Relaxed structures from a DFT study of Ni(cyclo[CCHCHCHCH])(NO) adsorbed on Si-terminated NiSi2(111)

They can include metastable forms and reference structures, such as a clean host or a free molecule. Learned potentials proposed many of the starting structures, and made any amorphous part.

A slab (C5H4NNi37OSi72), relaxed in rev-vdW-DF2 with the first 54 atoms held:
120
Lattice="11.5344 0 0 -5.7672 9.9891 0 0 0 30" pbc="T T F"
Si 0 2.22 6
Si 3.845 2.22 6
Si 7.69 2.22 6
Si -1.922 5.55 6
Si 1.922 5.55 6
Si 5.767 5.55 6
Si -3.845 8.879 6
Si 0 8.879 6
Si 3.845 8.879 6
Ni 1.922 1.11 6.785
Ni 5.767 1.11 6.785
Ni 9.612 1.11 6.785
Ni 0 4.44 6.785
Ni 3.845 4.44 6.785
Ni 7.69 4.44 6.785
Ni -1.922 7.769 6.785
Ni 1.922 7.769 6.785
Ni 5.767 7.769 6.785
Si 0 0 7.57
Si 3.845 0 7.57
Si 7.69 0 7.57
Si -1.922 3.33 7.57
Si 1.922 3.33 7.57
Si 5.767 3.33 7.57
Si -3.845 6.659 7.57
Si 0 6.659 7.57
Si 3.845 6.659 7.57
Si 1.922 1.11 9.139
Si 5.767 1.11 9.139
Si 9.612 1.11 9.139
Si 0 4.44 9.139
Si 3.845 4.44 9.139
Si 7.69 4.44 9.139
Si -1.922 7.769 9.139
Si 1.922 7.769 9.139
Si 5.767 7.769 9.139
Ni 0 0 9.924
Ni 3.845 0 9.924
Ni 7.69 0 9.924
Ni -1.922 3.33 9.924
Ni 1.922 3.33 9.924
Ni 5.767 3.33 9.924
Ni -3.845 6.659 9.924
Ni 0 6.659 9.924
Ni 3.845 6.659 9.924
Si 0 2.22 10.709
Si 3.845 2.22 10.709
Si 7.69 2.22 10.709
Si -1.922 5.55 10.709
Si 1.922 5.55 10.709
Si 5.767 5.55 10.709
Si -3.845 8.879 10.709
Si 0 8.879 10.709
Si 3.845 8.879 10.709
Si -1.914 3.319 12.276
Si 1.968 3.313 12.269
Si 5.791 3.306 12.282
Si 3.901 6.641 12.28
Si 7.688 6.638 12.277
Si 0.027 6.652 12.278
Si -5.741 9.966 12.27
Si -1.899 9.965 12.281
Si 1.947 9.969 12.29
Ni 0.034 2.2 13.018
Ni -1.924 5.548 13.026
Ni 1.981 5.54 13.02
Ni 3.873 2.194 13.06
Ni 7.711 2.204 13.065
Ni 5.796 5.5 13.133
Ni -3.832 8.857 13.055
Ni 0.025 8.862 13.066
Ni 3.888 8.86 13.069
Si 0.03 4.437 13.72
Si 1.949 1.089 13.848
Si 9.641 1.098 13.824
Si 1.964 7.749 13.84
Si 5.793 1.094 13.877
Si 3.857 4.394 13.934
Si 7.741 4.405 13.941
Si 5.799 7.737 13.897
Si -1.911 7.755 13.859
Si 0.056 2.221 15.372
Si 2.008 5.543 15.414
Si -1.898 5.553 15.421
Si 3.875 2.165 15.47
Si 7.719 2.18 15.484
Si 5.816 5.466 15.541
Si -3.811 8.84 15.455
Si 0.029 8.836 15.466
Si 3.925 8.861 15.472
Ni 0.058 4.513 15.927
Ni 1.94 1.071 16.13
Ni 9.663 1.12 16.063
Ni 1.993 7.757 16.122
Ni 5.801 1.063 16.169
Ni 5.822 7.713 16.21
Ni -1.894 7.752 16.169
Ni 3.836 4.35 16.269
Ni 7.802 4.365 16.288
Si -3.777 6.62 16.929
Si 0.063 6.628 16.871
Si 3.856 6.604 16.907
Si 1.953 9.948 16.921
Si -1.915 9.973 16.92
Si 0.01 0.02 16.993
Si -1.619 3.318 17.029
Si 1.713 3.27 17.034
Si 5.805 3.261 16.967
Ni 10.165 1.097 18.5
N -0.637 2.858 18.469
O 0.78 3.059 18.495
C 8.283 0.142 18.695
H 3.863 8.34 18.974
H 7.553 2.199 19.257
C 3.564 9.336 19.296
C 8.218 1.361 19.46
C 9.875 0.06 20.404
C 9.186 1.3 20.497
H 4.891 9.697 21.07
H 9.406 2.097 21.203

A slab (C5H4NNi37OSi72), relaxed in rev-vdW-DF2 with the first 54 atoms held:
120
Lattice="11.5344 0 0 -5.7672 9.9891 0 0 0 30" pbc="T T F"
Si 0 2.22 6
Si 3.845 2.22 6
Si 7.69 2.22 6
Si -1.922 5.55 6
Si 1.922 5.55 6
Si 5.767 5.55 6
Si -3.845 8.879 6
Si 0 8.879 6
Si 3.845 8.879 6
Ni 1.922 1.11 6.785
Ni 5.767 1.11 6.785
Ni 9.612 1.11 6.785
Ni 0 4.44 6.785
Ni 3.845 4.44 6.785
Ni 7.69 4.44 6.785
Ni -1.922 7.769 6.785
Ni 1.922 7.769 6.785
Ni 5.767 7.769 6.785
Si 0 0 7.57
Si 3.845 0 7.57
Si 7.69 0 7.57
Si -1.922 3.33 7.57
Si 1.922 3.33 7.57
Si 5.767 3.33 7.57
Si -3.845 6.659 7.57
Si 0 6.659 7.57
Si 3.845 6.659 7.57
Si 1.922 1.11 9.139
Si 5.767 1.11 9.139
Si 9.612 1.11 9.139
Si 0 4.44 9.139
Si 3.845 4.44 9.139
Si 7.69 4.44 9.139
Si -1.922 7.769 9.139
Si 1.922 7.769 9.139
Si 5.767 7.769 9.139
Ni 0 0 9.924
Ni 3.845 0 9.924
Ni 7.69 0 9.924
Ni -1.922 3.33 9.924
Ni 1.922 3.33 9.924
Ni 5.767 3.33 9.924
Ni -3.845 6.659 9.924
Ni 0 6.659 9.924
Ni 3.845 6.659 9.924
Si 0 2.22 10.709
Si 3.845 2.22 10.709
Si 7.69 2.22 10.709
Si -1.922 5.55 10.709
Si 1.922 5.55 10.709
Si 5.767 5.55 10.709
Si -3.845 8.879 10.709
Si 0 8.879 10.709
Si 3.845 8.879 10.709
Si -1.879 3.316 12.281
Si 1.959 3.335 12.274
Si 5.8 3.304 12.267
Si -3.801 6.65 12.286
Si 3.872 6.643 12.268
Si 0.032 6.653 12.292
Si 1.94 9.942 12.276
Si -5.734 9.979 12.282
Si -1.89 9.974 12.278
Ni 3.88 2.213 13.042
Ni 7.724 2.166 13.014
Ni 5.794 5.528 13.033
Ni 0.053 2.223 13.055
Ni -1.875 5.532 13.075
Ni 1.963 5.55 13.089
Ni 3.874 8.847 13.053
Ni -3.809 8.871 13.051
Ni 0.014 8.866 13.103
Si 7.728 4.397 13.749
Si 9.659 1.085 13.774
Si 5.808 7.747 13.84
Si 1.973 1.096 13.857
Si 5.801 1.104 13.879
Si 0.05 4.431 13.885
Si 3.881 4.427 13.875
Si -1.905 7.746 13.915
Si 1.949 7.773 13.911
Si 7.785 2.124 15.4
Si 3.883 2.204 15.419
Si 5.837 5.525 15.386
Si -3.785 8.886 15.446
Si 0.098 2.214 15.452
Si -1.835 5.518 15.499
Si 2.003 5.573 15.488
Si 3.91 8.835 15.462
Si 0.023 8.881 15.531
Ni 9.743 1.055 16.013
Ni 7.789 4.346 15.966
Ni 5.848 7.721 16.13
Ni 2.005 1.104 16.164
Ni 5.819 1.155 16.183
Ni 0.105 4.436 16.199
Ni 3.942 4.443 16.198
Ni -1.921 7.727 16.238
Ni 1.965 7.804 16.226
Si -1.819 3.262 16.927
Si 2.02 3.315 16.908
Si 7.664 6.507 16.947
Si 3.918 6.675 16.938
Si -5.688 9.941 16.872
Si -1.856 9.984 16.947
Si 7.791 0.081 17.024
Si 5.846 3.39 16.982
Si 0.05 6.66 16.951
N 7.232 4.134 17.902
O 7.224 5.56 18.34
Ni 8.359 2.854 18.674
C 8.024 0.752 18.773
H 10.27 0.857 19.042
H 5.945 1.351 19.346
C 9.283 1.163 19.38
C 7.012 1.388 19.558
C 9.018 1.973 20.53
C 7.616 2.127 20.627
H 9.766 2.4 21.192
H 7.082 2.723 21.363

A slab (C5H4NNi37OSi72), relaxed in rev-vdW-DF2 with the first 54 atoms held:
120
Lattice="11.5344 0 0 -5.7672 9.9891 0 0 0 30" pbc="T T F"
Si 0 2.22 6
Si 3.845 2.22 6
Si 7.69 2.22 6
Si -1.922 5.55 6
Si 1.922 5.55 6
Si 5.767 5.55 6
Si -3.845 8.879 6
Si 0 8.879 6
Si 3.845 8.879 6
Ni 1.922 1.11 6.785
Ni 5.767 1.11 6.785
Ni 9.612 1.11 6.785
Ni 0 4.44 6.785
Ni 3.845 4.44 6.785
Ni 7.69 4.44 6.785
Ni -1.922 7.769 6.785
Ni 1.922 7.769 6.785
Ni 5.767 7.769 6.785
Si 0 0 7.57
Si 3.845 0 7.57
Si 7.69 0 7.57
Si -1.922 3.33 7.57
Si 1.922 3.33 7.57
Si 5.767 3.33 7.57
Si -3.845 6.659 7.57
Si 0 6.659 7.57
Si 3.845 6.659 7.57
Si 1.922 1.11 9.139
Si 5.767 1.11 9.139
Si 9.612 1.11 9.139
Si 0 4.44 9.139
Si 3.845 4.44 9.139
Si 7.69 4.44 9.139
Si -1.922 7.769 9.139
Si 1.922 7.769 9.139
Si 5.767 7.769 9.139
Ni 0 0 9.924
Ni 3.845 0 9.924
Ni 7.69 0 9.924
Ni -1.922 3.33 9.924
Ni 1.922 3.33 9.924
Ni 5.767 3.33 9.924
Ni -3.845 6.659 9.924
Ni 0 6.659 9.924
Ni 3.845 6.659 9.924
Si 0 2.22 10.709
Si 3.845 2.22 10.709
Si 7.69 2.22 10.709
Si -1.922 5.55 10.709
Si 1.922 5.55 10.709
Si 5.767 5.55 10.709
Si -3.845 8.879 10.709
Si 0 8.879 10.709
Si 3.845 8.879 10.709
Si -1.899 3.308 12.289
Si 1.943 3.305 12.281
Si 5.799 3.314 12.276
Si 0.02 6.646 12.273
Si -3.81 6.65 12.269
Si 3.869 6.653 12.273
Si -5.745 9.971 12.282
Si -1.889 9.97 12.277
Si 1.949 9.975 12.276
Ni 3.873 2.202 13.049
Ni 1.937 5.537 13.034
Ni 5.806 5.548 13.019
Ni 0.02 2.191 13.084
Ni 7.722 2.203 13.064
Ni -1.899 5.533 13.071
Ni -3.815 8.865 13.062
Ni 0.039 8.854 13.067
Ni 3.865 8.867 13.061
Si 0.023 4.414 13.844
Si 3.89 4.442 13.799
Si 1.963 1.097 13.87
Si 5.798 1.086 13.85
Si 9.633 1.072 13.896
Si 7.7 4.436 13.851
Si -1.884 7.753 13.865
Si 1.969 7.752 13.904
Si 5.781 7.753 13.865
Si 3.924 2.193 15.439
Si 1.969 5.513 15.381
Si 5.827 5.576 15.433
Si -3.755 8.874 15.44
Si 0.032 2.163 15.501
Si 7.72 2.187 15.458
Si -1.852 5.512 15.463
Si 3.894 8.815 15.502
Si 0.069 8.856 15.461
Ni 3.956 4.431 16.044
Ni 0.088 4.379 16.111
Ni 7.753 4.417 16.126
Ni 5.878 7.799 16.126
Ni 1.994 1.088 16.178
Ni 5.817 1.075 16.159
Ni 9.638 1.084 16.19
Ni -1.847 7.739 16.168
Ni 1.961 7.716 16.236
Si -1.903 3.302 16.936
Si 2.064 3.306 16.879
Si 5.825 3.338 16.879
Si -3.812 6.639 16.863
Si -5.717 9.969 16.92
Si -1.865 9.958 16.911
Si 1.969 9.958 16.92
Si 0.053 6.611 16.964
Si 3.175 6.134 17.489
O 2.422 3.731 18.492
N 2.065 5.176 18.505
Ni 0.194 5.093 18.598
C -1.463 3.783 18.692
H -2.523 5.765 18.983
H 0.07 2.237 19.264
C -1.758 5.066 19.315
C -0.422 3.183 19.482
C -0.91 5.236 20.435
C -0.069 4.078 20.518
H -0.906 6.082 21.117
H 0.736 3.928 21.234

A slab (C5H4NNi37OSi72), relaxed in rev-vdW-DF2 with the first 54 atoms held:
120
Lattice="11.5344 0 0 -5.7672 9.9891 0 0 0 30" pbc="T T F"
Si 0 2.22 6
Si 3.845 2.22 6
Si 7.69 2.22 6
Si -1.922 5.55 6
Si 1.922 5.55 6
Si 5.767 5.55 6
Si -3.845 8.879 6
Si 0 8.879 6
Si 3.845 8.879 6
Ni 1.922 1.11 6.785
Ni 5.767 1.11 6.785
Ni 9.612 1.11 6.785
Ni 0 4.44 6.785
Ni 3.845 4.44 6.785
Ni 7.69 4.44 6.785
Ni -1.922 7.769 6.785
Ni 1.922 7.769 6.785
Ni 5.767 7.769 6.785
Si 0 0 7.57
Si 3.845 0 7.57
Si 7.69 0 7.57
Si -1.922 3.33 7.57
Si 1.922 3.33 7.57
Si 5.767 3.33 7.57
Si -3.845 6.659 7.57
Si 0 6.659 7.57
Si 3.845 6.659 7.57
Si 1.922 1.11 9.139
Si 5.767 1.11 9.139
Si 9.612 1.11 9.139
Si 0 4.44 9.139
Si 3.845 4.44 9.139
Si 7.69 4.44 9.139
Si -1.922 7.769 9.139
Si 1.922 7.769 9.139
Si 5.767 7.769 9.139
Ni 0 0 9.924
Ni 3.845 0 9.924
Ni 7.69 0 9.924
Ni -1.922 3.33 9.924
Ni 1.922 3.33 9.924
Ni 5.767 3.33 9.924
Ni -3.845 6.659 9.924
Ni 0 6.659 9.924
Ni 3.845 6.659 9.924
Si 0 2.22 10.709
Si 3.845 2.22 10.709
Si 7.69 2.22 10.709
Si -1.922 5.55 10.709
Si 1.922 5.55 10.709
Si 5.767 5.55 10.709
Si -3.845 8.879 10.709
Si 0 8.879 10.709
Si 3.845 8.879 10.709
Si -1.887 3.302 12.28
Si 1.957 3.308 12.28
Si 5.795 3.315 12.277
Si -3.805 6.647 12.268
Si 0.038 6.643 12.273
Si 3.869 6.654 12.272
Si -5.739 9.966 12.278
Si -1.888 9.972 12.276
Si 1.949 9.971 12.275
Ni 5.802 5.549 13.035
Ni 0.04 2.188 13.062
Ni 3.881 2.201 13.067
Ni 7.719 2.202 13.054
Ni -1.881 5.529 13.059
Ni 1.96 5.534 13.065
Ni -3.808 8.857 13.062
Ni 0.034 8.855 13.057
Ni 3.867 8.866 13.082
Si 0.045 4.41 13.821
Si 3.887 4.428 13.821
Si 7.72 4.426 13.807
Si 1.969 1.082 13.853
Si 5.808 1.074 13.855
Si 9.641 1.101 13.874
Si -1.88 7.749 13.863
Si 1.945 7.744 13.885
Si 5.8 7.759 13.851
Si 7.715 2.187 15.446
Si -1.854 5.526 15.434
Si 5.818 5.546 15.405
Si -3.777 8.838 15.446
Si 0.083 2.139 15.461
Si 3.935 2.178 15.458
Si 1.966 5.513 15.461
Si 0.051 8.845 15.456
Si 3.867 8.854 15.466
Ni 0.057 4.352 16.08
Ni 3.924 4.42 16.099
Ni 7.722 4.437 16.076
Ni 2.013 1.054 16.155
Ni 5.83 1.068 16.171
Ni 9.649 1.088 16.183
Ni -1.853 7.722 16.177
Ni 1.936 7.715 16.205
Ni 5.815 7.764 16.156
Si -1.905 3.334 16.858
Si 2.051 3.271 16.89
Si 5.83 3.319 16.901
Si -3.799 6.626 16.878
Si 3.911 6.627 16.853
Si -1.854 9.939 16.905
Si 1.969 9.944 16.924
Si -5.708 9.976 16.915
Si 0.001 6.51 17.022
N -1.881 4.092 18.531
Ni -0.126 4.697 18.606
C 1.734 3.666 18.689
H 2.55 5.763 18.867
H 0.377 1.994 19.345
C 1.889 4.989 19.251
C 0.758 3.001 19.509
O 8.947 3.86 19.516
C 1.048 5.12 20.392
C 0.338 3.899 20.54
H 0.966 5.996 21.03
H -0.424 3.688 21.287

A slab (C5H4NNi37OSi72), relaxed in rev-vdW-DF2 with the first 54 atoms held:
120
Lattice="11.5344 0 0 -5.7672 9.9891 0 0 0 30" pbc="T T F"
Si 0 2.22 6
Si 3.845 2.22 6
Si 7.69 2.22 6
Si -1.922 5.55 6
Si 1.922 5.55 6
Si 5.767 5.55 6
Si -3.845 8.879 6
Si 0 8.879 6
Si 3.845 8.879 6
Ni 1.922 1.11 6.785
Ni 5.767 1.11 6.785
Ni 9.612 1.11 6.785
Ni 0 4.44 6.785
Ni 3.845 4.44 6.785
Ni 7.69 4.44 6.785
Ni -1.922 7.769 6.785
Ni 1.922 7.769 6.785
Ni 5.767 7.769 6.785
Si 0 0 7.57
Si 3.845 0 7.57
Si 7.69 0 7.57
Si -1.922 3.33 7.57
Si 1.922 3.33 7.57
Si 5.767 3.33 7.57
Si -3.845 6.659 7.57
Si 0 6.659 7.57
Si 3.845 6.659 7.57
Si 1.922 1.11 9.139
Si 5.767 1.11 9.139
Si 9.612 1.11 9.139
Si 0 4.44 9.139
Si 3.845 4.44 9.139
Si 7.69 4.44 9.139
Si -1.922 7.769 9.139
Si 1.922 7.769 9.139
Si 5.767 7.769 9.139
Ni 0 0 9.924
Ni 3.845 0 9.924
Ni 7.69 0 9.924
Ni -1.922 3.33 9.924
Ni 1.922 3.33 9.924
Ni 5.767 3.33 9.924
Ni -3.845 6.659 9.924
Ni 0 6.659 9.924
Ni 3.845 6.659 9.924
Si 0 2.22 10.709
Si 3.845 2.22 10.709
Si 7.69 2.22 10.709
Si -1.922 5.55 10.709
Si 1.922 5.55 10.709
Si 5.767 5.55 10.709
Si -3.845 8.879 10.709
Si 0 8.879 10.709
Si 3.845 8.879 10.709
Si -1.894 3.313 12.264
Si 1.961 3.317 12.271
Si 5.799 3.315 12.279
Si -3.816 6.64 12.279
Si 0.037 6.645 12.273
Si 3.885 6.637 12.273
Si -5.737 9.962 12.271
Si -1.886 9.968 12.282
Si 1.954 9.965 12.273
Ni 0.03 2.203 13.039
Ni 3.881 2.206 13.073
Ni 7.728 2.2 13.05
Ni -1.886 5.527 13.05
Ni 1.963 5.532 13.055
Ni 5.805 5.528 13.093
Ni -3.814 8.855 13.073
Ni 0.039 8.857 13.067
Ni 3.88 8.852 13.055
Si 1.958 1.089 13.791
Si 5.811 1.09 13.836
Si 9.649 1.082 13.836
Si 0.043 4.422 13.836
Si -1.884 7.742 13.836
Si 3.877 4.421 13.883
Si 7.739 4.411 13.869
Si 1.97 7.742 13.861
Si 5.799 7.751 13.883
Si 0.047 2.193 15.397
Si 7.74 2.175 15.427
Si -1.859 5.528 15.427
Si 1.984 5.523 15.444
Si 3.898 8.839 15.444
Si 3.905 2.199 15.466
Si 5.829 5.514 15.481
Si -3.797 8.838 15.466
Si 0.089 8.828 15.458
Ni 1.962 1.087 16.044
Ni 5.833 1.071 16.128
Ni 9.672 1.071 16.133
Ni 0.064 4.408 16.133
Ni -1.856 7.731 16.127
Ni 3.89 4.403 16.204
Ni 7.77 4.393 16.179
Ni 1.992 7.729 16.177
Ni 5.822 7.749 16.205
Si -1.824 3.273 16.846
Si -1.851 9.948 16.844
Si 0.069 0.038 16.947
Si 1.924 3.251 16.947
Si 5.843 3.282 16.902
Si -3.766 6.618 16.902
Si 0.05 6.62 16.905
Si 3.903 6.626 16.902
Si 1.982 9.966 16.905
C 3.33 0.298 18.581
Ni 1.427 1.399 18.573
H 4.184 2.329 19.042
O -0.975 2.785 18.999
H -3.772 8.534 19.042
C 3.511 1.519 19.32
N 0.028 2.208 19.307
C -3.407 9.521 19.32
C 2.032 0.233 20.514
C 2.738 1.455 20.514
H 2.676 2.235 21.269
H -4.443 9.888 21.269
